Relaxed crystal structures

Sr3BeO4 (P-43m), relaxed in r2SCAN+rVV10:
{"group": "P-43m", "cell": {"a": 5.087}, "sites": [["Be", "1a", 0, 0, 0], ["Sr", "3c", 0, 0.5, 0.5], ["O", "4e", 0.2003, 0.2003, 0.2003]]}

SrO (Pm-3m), relaxed in r2SCAN+rVV10:
{"group": "Pm-3m", "cell": {"a": 3.089}, "sites": [["Sr", "1a", 0, 0, 0], ["O", "1b", 0.5, 0.5, 0.5]]}

SrSiN2 (Fd-3m), relaxed in r2SCAN+rVV10:
{"group": "Fd-3m", "origin": 2, "cell": {"a": 7.739}, "sites": [["Si", "8a", 0.125, 0.125, 0.125], ["Sr", "8b", 0.375, 0.375, 0.375], ["N", "16c", 0, 0, 0]]}

Sr3CaO4 (R-3m), relaxed in r2SCAN+rVV10:
{"group": "R-3m", "cell": {"a": 3.57, "c": 35.055}, "sites": [["Ca", "3a", 0, 0, 0], ["Sr", "3b", 0, 0, 0.5], ["Sr", "6c", 0, 0, 0.2524], ["O", "6c", 0, 0, 0.1238], ["O", "6c", 0, 0, 0.3715]]}
